Relaxed structures from a DFT study of one Ne atom in amorphous TiO2

They can include metastable forms, forms that only their symmetry keeps from distorting, and reference structures, such as a clean host or a free molecule. Many lattices were held, and may come from another functional. Learned potentials proposed many of the starting structures, and made any amorphous part.

A cell of the film with one added Ne (1 Ne, 72 O and 36 Ti atoms), relaxed in r2SCAN+rVV10:
109
Lattice="10.4854 0.1051 0.0141 0.1136 10.9797 0.2415 0.0164 0.2388 10.7109" pbc="T T T"
Ti 2.914 2.472 0.083
Ti 5.397 0.322 0.173
O 5.886 7.761 0.314
O 4.675 3.173 0.656
O 0.471 7.048 0.665
Ti 2.445 10.564 0.837
O 2.314 4.054 0.892
O 3.639 0.913 1.001
O 9.649 1.543 1.004
Ti 7.357 8.945 0.989
Ti 3.959 4.997 1.121
Ti 9.868 10.7 1.141
O 6.486 1.247 1.306
O 3.534 6.738 1.327
Ti 4.599 8.172 1.709
Ti 6.498 3.192 1.778
O 5.709 9.841 1.809
Ti 9.899 3.279 1.857
O 10.426 5.183 1.962
O 8.225 10.38 1.965
O 8.131 7.605 2.134
O 2.961 9.188 2.099
O 8.203 3.534 2.323
O 5.517 4.824 2.305
O 1.179 10.961 2.346
Ti 10.086 7.022 2.444
O 10.364 8.993 2.44
O 0.615 2.549 3.047
O 5.551 7.407 3.045
Ti 6.818 0.283 3.051
O 6.168 2.228 3.389
O 3.13 4.939 3.421
Ti 1.387 9.188 3.413
O 1.272 7.141 3.517
Ti 1.854 1.352 3.635
O 3.451 2.147 3.744
Ti 4.921 5.674 3.912
O 9.095 6.39 3.93
Ti 7.405 7.542 3.957
O 8.207 0.683 4.139
O 7.07 9.364 4.139
O 5.34 0.189 4.432
O 2.397 10.537 4.473
Ne 7.842 3.943 4.64
Ti 2.102 5.837 4.572
Ti 4.959 2.165 4.784
O 3.741 6.83 4.837
O 6.507 6.11 4.878
O 0.463 4.904 5.016
O 0.524 9.168 5.135
O 5.116 4.14 5.167
O 1.383 1.498 5.438
O 8.365 7.79 5.645
Ti 9.44 6.109 5.794
Ti 6.178 9.888 5.82
Ti 8.468 1.073 5.949
O 6.712 1.869 5.913
O 9.433 2.571 5.91
O 5.313 8.412 5.957
Ti 1.569 10.633 6.205
Ti 0.487 3.369 6.27
O 2.333 3.628 6.42
Ti 9.581 9.033 6.429
Ti 6.17 5 6.515
O 4.31 1.903 6.61
O 2.352 6.303 6.646
O 7.896 10.045 6.646
O 10.222 10.95 6.645
O 10.412 7.324 6.734
Ti 3.821 7.542 6.707
O 8.041 5.324 6.817
O 2.843 9.14 6.787
O 10.347 4.931 7.377
O 5.184 6.186 7.372
O 2.407 0.312 7.59
Ti 5.974 1.63 7.618
Ti 2.676 2.29 7.565
O 5.376 10.651 7.624
O 6.059 3.595 7.817
O 7.69 0.894 7.915
O 0.766 2.395 8.019
Ti 1.134 6.253 8.04
O 9.63 9.143 8.337
Ti 3.829 9.973 8.348
O 4.306 8.135 8.532
Ti 8.733 5.003 8.636
O 7.052 8.436 8.67
O 8.84 3.23 8.82
O 1.458 7.928 8.804
Ti 8.073 10.128 8.866
O 3.383 3.086 9.063
O 7.058 5.671 9.162
Ti 5.909 7.218 9.214
O 1.906 5.409 9.414
O 9.922 6.263 9.444
O 5.521 1.776 9.482
Ti 10.152 2.185 9.616
O 9.42 0.508 9.689
Ti 5.681 3.972 9.683
Ti 0.183 8.471 9.912
O 4.769 5.582 10.174
O 3.825 10.318 10.205
O 6.813 10.461 10.261
O 1.545 1.534 10.45
O 7.073 3.74 10.729
O 10.354 3.899 10.702
O 8.909 9.193 10.667
O 0.965 9.914 10.747
Ti 0.715 5.442 10.819

A cell of the film with one added Ne (1 Ne, 72 O and 36 Ti atoms), relaxed in r2SCAN+rVV10:
109
Lattice="10.4854 0.1051 0.0141 0.1136 10.9797 0.2415 0.0164 0.2388 10.7109" pbc="T T T"
Ti 2.9 2.485 0.132
Ti 5.426 0.367 0.2
O 5.918 7.765 0.271
O 0.443 7.064 0.646
O 4.654 3.209 0.678
Ti 2.447 10.552 0.779
O 3.655 0.897 0.949
O 2.299 4.096 0.877
Ti 7.328 8.952 0.942
O 3.531 6.833 1.035
O 9.603 1.565 1.064
Ti 3.924 5.049 1.142
Ti 9.848 10.733 1.165
O 6.514 1.274 1.314
Ti 4.558 8.186 1.637
Ti 6.56 3.246 1.826
O 5.691 9.851 1.767
Ti 9.89 3.311 1.912
O 10.425 5.21 1.964
O 8.204 10.373 1.954
O 8.112 7.59 2.102
O 2.934 9.198 2.088
O 5.576 4.86 2.252
Ti 10.019 7.068 2.386
O 10.323 9.014 2.436
O 1.169 10.965 2.371
O 8.217 3.581 2.508
Ti 6.838 0.272 3.05
O 0.661 2.528 2.991
O 5.493 7.413 2.994
O 3.206 5.264 3.099
O 6.178 2.217 3.397
Ti 1.369 9.224 3.399
O 1.27 7.209 3.494
Ti 1.86 1.276 3.607
O 3.537 1.892 3.597
Ti 4.962 5.671 3.854
O 9.107 6.418 3.906
Ti 7.395 7.528 3.927
O 8.212 0.681 4.137
O 7.057 9.352 4.109
Ne 2.371 3.648 4.429
O 5.374 0.167 4.456
Ti 2.093 5.942 4.475
O 2.38 10.492 4.498
Ti 4.967 2.095 4.755
O 6.564 6.042 4.803
O 3.771 6.768 4.867
O 0.5 5 5.043
O 5.04 4.122 5.094
O 0.492 9.16 5.143
O 1.437 1.504 5.442
O 8.334 7.79 5.615
O 9.402 2.651 5.808
Ti 9.411 6.094 5.764
Ti 6.191 9.843 5.816
Ti 8.465 1.131 5.934
O 6.699 1.942 5.908
O 5.314 8.374 5.927
Ti 1.546 10.648 6.232
Ti 0.45 3.362 6.389
Ti 9.557 9.034 6.402
Ti 6.14 4.931 6.457
O 4.265 1.905 6.605
O 2.289 6.377 6.589
O 7.89 10.054 6.628
O 10.201 10.999 6.607
O 2.263 3.692 6.7
Ti 3.82 7.515 6.694
O 8.015 5.24 6.755
O 10.319 7.311 6.777
O 2.865 9.142 6.776
O 5.195 6.15 7.31
O 10.308 4.927 7.39
O 2.366 0.275 7.626
Ti 5.958 1.637 7.614
Ti 2.671 2.25 7.635
O 5.366 10.645 7.611
O 6.016 3.604 7.829
O 7.68 0.903 7.882
O 0.681 2.318 8.033
Ti 1.115 6.267 8.02
O 9.638 9.204 8.315
Ti 3.82 9.939 8.323
O 4.308 8.1 8.514
Ti 8.705 5.004 8.612
O 7.039 8.437 8.619
O 8.802 3.237 8.845
O 1.438 7.933 8.792
Ti 8.034 10.105 8.828
O 3.376 3.041 9.12
O 7.061 5.676 9.143
Ti 5.902 7.2 9.199
O 1.867 5.394 9.383
O 9.894 6.255 9.44
O 5.549 1.794 9.479
O 9.382 0.526 9.741
Ti 10.109 2.193 9.661
Ti 5.692 3.982 9.716
Ti 0.16 8.496 9.895
O 4.794 5.572 10.134
O 3.774 10.255 10.194
O 6.804 10.474 10.24
O 1.519 1.535 10.486
O 8.872 9.162 10.623
O 10.331 3.898 10.74
O 7.097 3.791 10.794
Ti 0.688 5.447 10.804
O 0.929 9.927 10.754

A cell of the film with one added Ne (1 Ne, 72 O and 36 Ti atoms), relaxed in r2SCAN+rVV10:
109
Lattice="10.4854 0.1051 0.0141 0.1136 10.9797 0.2415 0.0164 0.2388 10.7109" pbc="T T T"
Ti 2.895 2.45 0.09
Ti 5.412 0.353 0.195
O 7.18 3.549 0.167
O 5.836 7.76 0.33
O 4.731 3.173 0.626
O 0.669 7.006 0.701
O 2.38 4.09 0.85
Ti 2.417 10.542 0.804
O 9.524 1.522 0.921
Ti 7.328 8.948 0.949
O 3.636 0.913 0.989
Ti 4.047 4.995 0.994
Ti 9.85 10.634 1.132
O 6.502 1.245 1.325
O 9.87 5.253 1.623
O 3.597 6.636 1.599
Ti 9.719 3.205 1.773
Ti 4.6 8.167 1.755
O 5.708 9.851 1.821
Ti 6.497 3.199 1.897
O 8.206 10.351 1.959
O 2.95 9.169 2.054
O 8.089 7.604 2.151
O 5.493 4.814 2.337
O 1.121 10.934 2.287
Ti 9.948 6.991 2.376
O 10.327 8.968 2.399
O 8.146 3.424 2.612
Ne 1.288 4.721 2.824
O 0.513 2.491 2.868
Ti 6.777 0.253 3.062
O 5.602 7.448 3.088
O 6.058 2.161 3.394
Ti 1.343 9.114 3.391
O 1.253 7.151 3.52
Ti 1.776 1.33 3.569
O 3.37 2.129 3.747
O 3.251 4.872 3.862
Ti 4.923 5.723 3.919
O 9.133 6.409 3.945
Ti 7.406 7.561 3.991
O 8.177 0.689 4.128
O 7.091 9.384 4.171
O 2.354 10.531 4.409
O 5.298 0.164 4.463
Ti 2.136 5.95 4.712
Ti 4.877 2.168 4.805
O 3.738 7.032 4.795
O 6.55 6.067 4.862
O 0.473 4.946 5.102
O 0.503 9.176 5.13
O 5.209 4.095 5.194
O 1.276 1.49 5.344
O 8.371 7.783 5.684
O 9.358 2.664 5.829
Ti 9.452 6.116 5.811
Ti 8.466 1.12 5.914
O 6.683 1.847 5.909
Ti 6.199 9.927 5.869
O 5.452 8.389 6.011
Ti 1.543 10.634 6.143
Ti 0.454 3.377 6.278
O 2.295 3.569 6.431
Ti 6.21 4.971 6.516
Ti 9.579 9.04 6.456
O 4.293 1.9 6.639
O 10.203 10.967 6.634
O 2.439 6.286 6.663
O 10.458 7.327 6.723
Ti 3.9 7.578 6.664
O 2.889 9.143 6.736
O 7.911 10.06 6.684
O 8.082 5.262 6.808
O 10.376 4.931 7.441
O 5.246 6.202 7.358
O 2.373 0.297 7.532
Ti 5.974 1.646 7.619
Ti 2.64 2.246 7.584
O 5.377 10.666 7.646
O 6.084 3.593 7.847
O 7.71 0.935 7.906
O 0.706 2.345 7.991
Ti 1.177 6.278 8.031
Ti 3.82 9.972 8.332
O 9.657 9.125 8.352
O 4.344 8.159 8.526
Ti 8.782 4.998 8.647
O 7.107 8.428 8.725
O 8.803 3.224 8.83
O 1.507 7.941 8.802
Ti 8.156 10.204 8.886
O 3.354 3.004 9.076
O 7.122 5.65 9.178
Ti 5.944 7.23 9.176
O 1.909 5.377 9.372
O 9.968 6.345 9.447
O 5.617 1.821 9.517
Ti 10.134 2.16 9.589
O 9.406 0.446 9.653
Ti 5.853 3.936 9.745
Ti 0.209 8.382 9.936
O 4.832 5.577 10.105
O 3.802 10.354 10.166
O 6.825 10.467 10.257
O 1.522 1.513 10.442
O 10.427 3.832 10.639
O 8.947 9.166 10.713
O 0.963 9.882 10.72
Ti 0.7 5.433 10.778

A cell of the film with one added Ne (1 Ne, 72 O and 36 Ti atoms), relaxed in r2SCAN+rVV10:
109
Lattice="10.5859 0.2102 0.2485 0.2099 10.8415 0.0935 0.2492 0.0987 10.7873" pbc="T T T"
O 7.522 3.66 0.262
Ti 4.11 8.357 0.546
O 10.197 9.675 0.5
O 6.766 1.198 0.62
O 4.37 4.446 0.732
O 1.642 4.87 0.666
Ti 5.751 2.708 0.78
O 0.27 6.909 0.795
Ti 3.306 0.382 0.854
O 9.516 4.664 0.945
Ti 6.679 10.253 0.898
O 3.307 6.832 1.222
O 1.362 0.128 1.297
O 7.31 6.292 1.32
O 4.23 1.81 1.399
O 9.652 1.867 1.43
O 5.917 8.244 1.405
Ti 1.639 6.203 1.984
Ti 7.97 4.623 2.072
Ti 10.278 8.689 2.059
O 6.178 3.815 2.259
O 3.696 9.818 2.294
Ti 0.209 1.106 2.45
O 1.538 2.382 2.565
Ti 4.535 4.883 2.586
O 1.463 8.165 2.6
O 8.704 8.129 2.748
O 6.967 10.28 2.679
Ti 7.004 7.444 2.919
O 2.669 4.927 3.063
O 10.273 10.262 3.127
O 8.603 3.477 3.29
O 0.201 6.064 3.291
O 5.127 6.391 3.408
Ti 2.454 9.418 3.558
O 7.662 5.844 3.747
Ti 2.459 3.156 3.877
O 4.403 3.525 3.931
O 1.416 0.087 4.208
O 6.716 1.441 4.313
O 9.742 1.47 4.358
O 6.296 8.4 4.398
Ti 6.808 10.243 4.458
O 3.5 8.551 4.727
Ti 8.245 2.551 4.844
O 3.276 1.699 4.923
Ti 10.129 10.486 5.007
Ti 5.191 2.231 5.092
Ti 10.521 7.003 5.122
Ti 4.708 7.191 5.139
O 1.188 3.012 5.162
O 0.515 8.576 5.163
O 8.434 9.985 5.216
O 6.663 3.691 5.262
O 5.33 10.792 5.543
Ti 7.572 5.236 5.576
O 9.156 4.095 5.812
O 3.618 5.92 5.783
O 0.96 5.73 5.891
Ti 1.673 1.231 5.981
O 8.922 6.743 6.026
O 6.139 6.327 6.138
O 8.25 1.674 6.602
O 2.644 10.235 6.702
O 10.805 11.073 6.745
Ti 10.785 4.323 6.836
O 5.097 2.513 6.904
Ti 4.453 9.92 6.9
O 4.925 8.166 7.056
Ti 1.14 9.027 7.075
O 0.318 2.283 7.287
Ti 2.616 5.833 7.34
O 2.155 7.645 7.286
Ne 7.12 9.915 7.418
O 2.707 1.728 7.472
O 1.884 4.144 7.51
O 7.444 5.149 7.665
O 9.954 8.377 7.833
Ti 9.337 1.36 7.916
Ti 5.847 6.615 8.034
Ti 8.95 6.785 7.993
O 10.022 5.309 8.287
O 4.932 10.985 8.298
Ti 4.409 1.907 8.425
O 4.218 5.69 8.464
O 7.351 7.644 8.506
Ti 1.599 2.458 8.875
O 0.902 9.551 8.858
O 8.97 10.719 8.915
O 8.711 2.82 9.043
Ti 7.217 4.023 9.187
O 1.842 6.026 9.278
O 5.809 2.866 9.532
O 3.254 3.363 9.483
O 0.255 1.25 9.561
Ti 9.618 9.204 9.581
O 0.555 3.691 9.79
O 6.563 5.663 9.813
O 9.341 7.112 9.942
O 5.282 7.759 9.913
O 2.74 1.034 9.95
Ti 3.337 5.002 10.23
Ti 1.492 10.525 10.343
Ti 10.885 5.87 10.474
Ti 7.07 7.387 10.595
O 2.903 9.346 10.636
O 7.955 9.156 10.666
Ti 9.656 3.017 10.764
O 5.22 10.41 10.985

A cell of the film with one added Ne (1 Ne, 72 O and 36 Ti atoms), relaxed in r2SCAN+rVV10:
109
Lattice="10.5859 0.2102 0.2485 0.2099 10.8415 0.0935 0.2492 0.0987 10.7873" pbc="T T T"
O 4.98 10.33 0.222
O 7.51 3.668 0.262
Ti 4.134 8.369 0.545
O 10.207 9.676 0.497
O 6.739 1.213 0.696
O 4.352 4.477 0.727
O 1.641 4.89 0.66
Ti 5.726 2.721 0.779
O 0.273 6.921 0.802
Ti 3.297 0.385 0.866
O 9.508 4.663 0.95
Ti 6.694 10.248 0.942
O 1.351 0.137 1.288
O 7.324 6.312 1.319
O 3.314 6.865 1.251
O 4.194 1.835 1.397
O 9.638 1.861 1.419
O 5.938 8.266 1.412
Ti 1.652 6.216 1.987
Ti 7.958 4.628 2.072
Ti 10.292 8.704 2.071
O 6.163 3.838 2.255
O 3.7 9.851 2.329
Ti 0.203 1.108 2.444
O 1.519 2.39 2.561
Ti 4.531 4.894 2.587
O 1.469 8.187 2.622
O 7.044 10.24 2.709
O 8.746 8.1 2.787
Ti 7.025 7.456 2.925
O 2.67 4.923 3.055
O 10.234 10.272 3.129
O 8.589 3.471 3.281
O 0.227 6.057 3.304
O 5.124 6.406 3.403
Ti 2.476 9.423 3.592
O 7.65 5.836 3.744
Ti 2.466 3.149 3.868
O 4.403 3.527 3.941
O 1.401 0.092 4.175
O 6.717 1.431 4.299
O 9.74 1.472 4.362
O 6.319 8.39 4.412
Ti 6.838 10.228 4.497
Ti 8.24 2.543 4.835
O 3.558 8.612 4.793
O 3.277 1.681 4.91
Ti 10.118 10.485 5.012
Ti 5.195 2.214 5.094
Ti 10.504 7.014 5.118
Ti 4.722 7.171 5.143
O 1.201 3.033 5.156
O 0.518 8.582 5.156
O 6.652 3.671 5.273
O 8.43 9.981 5.322
Ti 7.567 5.219 5.571
O 5.37 10.785 5.563
O 9.154 4.096 5.795
O 3.598 5.92 5.765
O 0.939 5.769 5.919
Ti 1.657 1.234 5.966
O 8.898 6.741 6.015
O 6.126 6.295 6.129
O 8.256 1.683 6.598
O 2.594 10.264 6.653
O 10.81 11.082 6.727
Ti 10.78 4.336 6.83
Ti 4.389 9.848 6.805
O 5.106 2.43 6.922
O 4.957 8.134 7.053
Ti 1.143 9.014 7.074
O 0.302 2.292 7.276
Ti 2.612 5.848 7.336
O 2.23 7.683 7.274
O 2.687 1.749 7.459
O 1.871 4.157 7.508
O 7.429 5.144 7.661
O 10.034 8.287 7.838
Ti 9.348 1.348 7.902
Ti 5.863 6.62 8.034
Ti 8.943 6.77 7.976
O 4.754 10.89 8.233
O 9.986 5.275 8.282
Ti 4.355 1.835 8.418
O 4.212 5.698 8.461
O 7.363 7.681 8.467
O 9.079 10.6 8.774
Ne 6.726 0.625 8.892
Ti 1.577 2.465 8.87
O 0.95 9.512 8.867
O 8.675 2.772 9.061
Ti 7.201 4.019 9.194
O 1.817 6.034 9.263
O 0.246 1.237 9.541
O 3.235 3.361 9.474
O 5.771 2.904 9.552
Ti 9.659 9.153 9.589
O 0.543 3.689 9.796
O 6.584 5.687 9.806
O 2.738 1.041 9.939
O 5.303 7.769 9.917
O 9.307 7.099 9.953
Ti 3.335 4.996 10.206
Ti 1.5 10.525 10.332
Ti 10.887 5.869 10.498
Ti 7.103 7.404 10.587
O 7.972 9.195 10.662
O 2.923 9.364 10.661
Ti 9.638 3.015 10.764

A cell of the film with one added Ne (1 Ne, 72 O and 36 Ti atoms), relaxed in r2SCAN+rVV10:
109
Lattice="10.5859 0.2102 0.2485 0.2099 10.8415 0.0935 0.2492 0.0987 10.7873" pbc="T T T"
O 4.945 10.303 0.224
O 7.512 3.641 0.262
O 10.169 9.673 0.477
O 6.735 1.181 0.646
O 1.622 4.862 0.648
Ti 4.099 8.351 0.56
O 4.388 4.468 0.727
Ti 5.739 2.696 0.781
O 0.256 6.902 0.782
Ti 3.277 0.384 0.859
O 9.503 4.655 0.919
Ti 6.66 10.232 0.936
O 1.322 0.112 1.267
O 7.312 6.286 1.335
O 3.279 6.848 1.271
O 4.193 1.823 1.394
O 9.608 1.85 1.413
O 5.91 8.238 1.434
Ti 1.599 6.184 1.943
Ti 10.272 8.707 2.047
Ti 7.965 4.607 2.065
O 6.179 3.793 2.265
O 3.673 9.833 2.313
Ti 0.164 1.078 2.429
O 1.512 2.316 2.562
Ti 4.535 4.857 2.61
O 1.42 8.236 2.576
O 7.003 10.25 2.705
O 8.727 8.094 2.788
Ti 7.025 7.436 2.933
O 2.678 4.79 2.964
O 10.189 10.277 3.124
O 8.627 3.481 3.287
O 10.773 6.231 3.528
O 5.082 6.382 3.46
Ti 2.492 9.406 3.611
O 7.643 5.822 3.753
Ti 2.478 3.079 3.855
O 4.417 3.496 3.966
Ne 2.393 6.776 4.217
O 6.752 1.437 4.293
O 1.624 10.878 4.291
O 9.761 1.462 4.379
O 6.339 8.388 4.424
Ti 6.849 10.238 4.495
Ti 8.266 2.546 4.835
O 3.289 1.632 4.918
O 3.659 8.718 4.85
Ti 10.121 10.462 5.011
Ti 5.216 2.196 5.104
Ti 10.494 6.972 5.111
O 1.227 3.015 5.165
Ti 4.782 7.218 5.194
O 0.514 8.548 5.155
O 6.675 3.675 5.276
O 8.434 9.975 5.328
Ti 7.582 5.216 5.581
O 5.413 10.816 5.582
O 9.176 4.099 5.814
O 0.939 5.727 5.92
O 3.733 5.917 5.919
Ti 1.68 1.214 5.997
O 8.914 6.732 6.025
O 6.202 6.367 6.16
O 8.255 1.692 6.6
O 2.618 10.247 6.741
O 10.801 11.058 6.737
Ti 10.806 4.309 6.847
Ti 4.436 9.888 6.847
O 5.116 2.488 6.912
O 4.967 8.173 7.111
Ti 1.127 9.005 7.074
O 0.327 2.259 7.281
O 2.179 7.648 7.272
Ti 2.634 5.831 7.382
O 2.724 1.729 7.468
O 1.89 4.134 7.525
O 7.451 5.142 7.673
O 9.965 8.336 7.825
Ti 9.326 1.328 7.907
Ti 8.939 6.77 7.996
Ti 5.867 6.617 8.066
O 10.028 5.307 8.326
O 4.952 10.942 8.254
Ti 4.423 1.859 8.42
O 4.231 5.687 8.533
O 7.354 7.68 8.503
O 0.863 9.533 8.849
O 8.895 10.663 8.827
Ti 1.604 2.435 8.876
O 8.705 2.798 9.039
Ti 7.218 4.005 9.191
O 1.842 6.027 9.279
O 0.244 1.228 9.548
O 5.811 2.851 9.532
O 3.26 3.331 9.496
Ti 9.582 9.192 9.56
O 0.564 3.667 9.789
O 6.599 5.668 9.814
O 2.737 1.003 9.933
O 9.313 7.116 9.946
O 5.289 7.743 9.944
Ti 3.352 4.969 10.229
Ti 1.482 10.498 10.329
Ti 10.872 5.852 10.441
Ti 7.077 7.388 10.612
O 2.889 9.316 10.631
Ti 9.653 3.002 10.749
O 7.945 9.161 10.694

A cell of the film with one added Ne (1 Ne, 72 O and 36 Ti atoms), relaxed in r2SCAN+rVV10:
109
Lattice="10.5859 0.2102 0.2485 0.2099 10.8415 0.0935 0.2492 0.0987 10.7873" pbc="T T T"
O 7.497 3.675 0.222
Ti 4.083 8.372 0.484
O 10.179 9.678 0.47
O 6.75 1.197 0.627
O 1.601 4.884 0.672
Ti 3.288 0.4 0.833
Ti 5.735 2.704 0.756
O 4.368 4.467 0.752
O 0.223 6.909 0.832
O 9.485 4.669 0.93
Ti 6.659 10.249 0.897
O 3.232 6.849 1.093
O 1.337 0.169 1.249
O 7.308 6.309 1.294
O 4.212 1.82 1.392
O 9.62 1.888 1.411
O 5.886 8.246 1.375
Ti 1.618 6.206 1.995
Ti 10.272 8.713 2.048
Ti 7.947 4.632 2.052
O 6.197 3.792 2.243
O 3.661 9.828 2.261
Ti 0.19 1.133 2.421
O 1.519 2.397 2.557
Ti 4.557 4.846 2.606
O 1.458 8.17 2.619
O 7.019 10.225 2.664
O 8.736 8.101 2.784
Ti 7 7.46 2.89
O 2.688 4.921 3.042
O 10.253 10.285 3.107
O 8.625 3.516 3.279
O 0.229 6.026 3.342
O 5.069 6.423 3.372
Ti 2.458 9.447 3.567
O 7.598 5.839 3.725
Ti 2.476 3.153 3.858
O 4.418 3.469 3.903
O 1.409 0.105 4.176
O 6.762 1.415 4.259
O 9.747 1.489 4.338
O 6.323 8.388 4.388
Ti 6.856 10.217 4.456
Ti 8.267 2.582 4.817
O 3.578 8.755 4.804
O 3.282 1.683 4.931
Ti 10.123 10.508 4.989
Ti 5.253 2.13 5.092
Ti 10.454 7.036 5.12
Ti 4.678 7.221 5.102
O 1.227 3.092 5.166
O 0.515 8.597 5.155
O 6.648 3.65 5.26
O 8.443 9.976 5.289
O 5.381 10.782 5.506
Ti 7.523 5.233 5.561
O 3.4 6.18 5.722
O 9.138 4.132 5.795
Ti 1.697 1.263 5.987
O 0.845 5.841 6.002
O 8.825 6.774 5.994
O 6.006 6.226 6.093
Ne 4.192 4.089 6.452
O 8.285 1.709 6.567
O 2.584 10.327 6.709
O 10.787 11.106 6.708
Ti 10.769 4.336 6.85
Ti 4.385 9.844 6.754
O 5.343 2.128 6.927
O 4.974 8.156 7.005
Ti 1.097 9.076 7.062
O 0.352 2.288 7.278
Ti 2.532 5.958 7.39
O 2.212 7.793 7.387
O 2.788 1.827 7.46
O 1.831 4.225 7.545
O 7.379 5.156 7.634
O 9.968 8.355 7.818
Ti 9.333 1.355 7.89
Ti 5.828 6.619 8.007
Ti 8.919 6.793 7.959
O 4.87 10.791 8.238
O 9.92 5.282 8.292
Ti 4.449 1.714 8.408
O 4.151 5.784 8.446
O 7.333 7.679 8.45
O 0.818 9.642 8.819
O 8.88 10.698 8.815
Ti 1.645 2.536 8.88
O 8.688 2.806 9.018
Ti 7.189 4.009 9.164
O 1.759 6.097 9.284
O 5.783 2.848 9.515
O 3.223 3.466 9.525
Ti 9.574 9.225 9.546
O 0.269 1.301 9.561
O 0.533 3.726 9.779
O 6.532 5.677 9.776
O 2.773 1.068 9.903
O 9.289 7.136 9.933
O 5.278 7.788 9.87
Ti 3.318 5.083 10.275
Ti 1.469 10.56 10.311
Ti 10.83 5.895 10.488
Ti 7.061 7.395 10.561
O 2.877 9.382 10.582
Ti 9.647 3.025 10.73
O 7.935 9.177 10.657
O 5.202 10.435 10.961

A cell of the film with one added Ne (1 Ne, 72 O and 36 Ti atoms), relaxed in r2SCAN+rVV10:
109
Lattice="10.5975 0.0879 -0.1229 0.0894 10.5452 -0.0913 -0.128 -0.0892 11.1248" pbc="T T T"
O 9.931 7.18 -0.117
Ti 2.953 2.254 0.017
O 5.236 6.211 -0.043
Ti 10.593 8.798 -0.03
O 8.82 9.538 0.035
Ti 6.629 4.939 0.096
O 10.497 4.646 0.463
O 7.163 1.045 0.644
O 3.643 4.044 0.661
O 1.343 2.37 0.88
O 4.006 8.551 0.941
Ti 10.331 1.407 0.963
O 4.375 1.677 1.07
O 0.765 10.303 1.126
O 6.818 3.497 1.239
O 6.626 8.255 1.221
Ti 2.672 6.982 1.526
O 1.143 8.031 1.52
Ti 7.767 9.871 1.476
Ti 5.908 1.852 1.922
O 7.171 5.795 2.029
Ti 0.66 3.998 2.126
O 1.948 5.382 2.134
O 9.089 0.425 2.254
O 9.892 2.723 2.273
Ne 9.685 6.838 2.365
O 5.988 10.565 2.415
O 4.184 6.162 2.517
Ti 4.481 9.43 2.481
Ti 1.44 9.568 2.792
O 2.986 0.091 2.851
Ti 3.565 4.415 2.937
O 5.136 3.419 3.044
Ti 6.849 4.294 3.144
Ti 6.964 7.327 3.142
O 2.945 8.235 3.124
O 8.189 8.848 3.054
O 2.212 3.07 3.191
O 7.338 2.25 3.403
Ti 9.002 1.639 3.636
O -0.002 4.811 3.655
O 5.369 8.206 3.678
O 0.783 0.662 3.809
O 0.414 8.774 4.123
Ti 2.389 1.529 4.169
O 6.053 5.761 4.305
Ti 3.956 6.923 4.315
O 8.112 4.444 4.486
O 8.099 7.136 4.641
O 3.526 4.971 4.669
O 4.097 1.329 4.842
Ti 9.184 8.678 4.806
O 8.917 0.252 5.021
O 9.944 2.643 5.028
O 2.212 6.869 4.996
Ti 9.999 4.457 5.114
O 6.271 10.155 5.371
O 3.131 9.466 5.525
Ti 1.581 8.525 5.781
O 1.732 1.91 5.906
Ti 7.2 5.593 5.882
O 10.342 7.635 5.922
Ti 4.569 0.137 6.103
O 4.323 6.807 6.222
Ti 0.013 1.076 6.36
O 0.91 4.955 6.415
O 9.028 5.428 6.499
Ti 2.81 5.553 6.505
O 8.342 9.026 6.475
Ti 7.523 0.264 6.554
O 0.644 9.982 6.575
O 6.094 1.511 6.97
O 3.316 3.822 7.003
O 6.509 4.287 6.988
O 6.667 7.071 6.967
O 8.945 1.475 7.2
Ti 10.464 6.4 7.273
O 1.821 7.348 7.367
O 4.911 9.303 7.539
O 3.491 0.916 7.66
Ti 2.428 2.398 7.661
Ti 4.881 7.495 7.887
O 0.627 1.905 8.08
Ti 7.716 8.192 8.079
Ti 6.099 2.954 8.185
O 9.124 7.218 8.432
O 3.602 5.975 8.475
O 7.53 10.136 8.452
Ti 9.519 2.353 8.796
O 9.671 4.075 8.835
O 7.525 2.378 9.146
O 0.695 5.955 9.104
Ti 4.155 10.355 9.145
Ti 2.07 7.301 9.281
O 6.278 7.631 9.259
O 5.243 1.426 9.375
O 3.755 8.342 9.421
O 2.774 3.228 9.508
O 5.442 4.073 9.716
O 0.958 8.648 9.773
Ti 6.8 0.673 9.949
O 2.747 0.55 10.209
Ti 3.726 4.792 10.173
Ti 9.773 5.477 10.178
O 9.615 1.45 10.411
O 7.914 5.325 10.365
O 5.584 9.853 10.363
O 2.56 6.318 10.857
Ti 5.356 7.994 10.907
